Computed properties of Li2BeS2 (Ibam)

This crystal was derived from Na2BeS2 (Ibam; itself a constructed crystal) by replacing Na by Li.

The geometry is from r2SCAN (our DFT code, 500 eV cutoff) under symmetry constraints. Single-point runs followed with the hybrid HSE06 (our DFT code). Values from PBEsol (our DFT code) and the machine-learned potential PET-OMAD-S follow a separate relaxation.

Computing times, on virtual CPUs of a shared AMD EPYC server
Method | k-points | One run
r2SCAN (our DFT code) | 7×7×7 | 40 s on 1 CPU
PBEsol (our DFT code) | 7×7×7 | 23 s on 1 CPU
r2SCAN+D3(BJ) (our DFT code) | 7×7×7 | 23 s on 1 CPU
mBEEF (VASP) | 7×7×7 | not given
HISS (our DFT code) | 4×4×4 | 35 s on 1 CPU
HSE06 (our DFT code) | 4×4×4 | 36 s on 1 CPU
PET-OMAD-S | n/a | under 1 s on 1 CPU
One run is the wall time to compute the 10-atom cell from scratch, at fixed geometry with those k-points, plus any analysis of its bands, orbitals and charges, which differs between methods.

The formation energy's elemental references include the S8 molecule.

The crystal is orthorhombic (Ibam). Its primitive cell in extended XYZ format, in Å:
10
Lattice="-2.8358 4.9704 2.6164 2.8358 -4.9704 2.6164 2.8358 4.9704 -2.6164" pbc="T T T"
Be 0 0 3.925
Be 0 0 1.308
Li 0.847 3.588 2.616
Li 1.989 1.383 0
Li 0.847 6.353 0
Li 1.989 -1.383 2.616
S 1.214 1.137 2.616
S 1.621 3.834 0
S -1.621 3.834 2.616
S 4.457 1.137 0

Property | r2SCAN | HSE06 | PBEsol | PET-OMAD-S
Band gap (eV) | 4.57 | 5.03 | 3.93 | n/a
Formation energy (eV/atom) | −1.340 | n/a | −1.208 | −1.207
Volume per atom (Å³) | 14.75 | n/a | 14.36 | 14.38
Mean static permittivity | 19.8 | n/a | 15.0 | n/a
Bulk modulus (GPa) | n/a | n/a | 47 | 46
Harmonic-mean electron mass (m_e) | 0.814 | n/a | n/a | n/a

In r2SCAN the gap is nearly direct; the valence edge is mainly S p.

At 0 K, r2SCAN finds no imaginary vibration at the zone centre.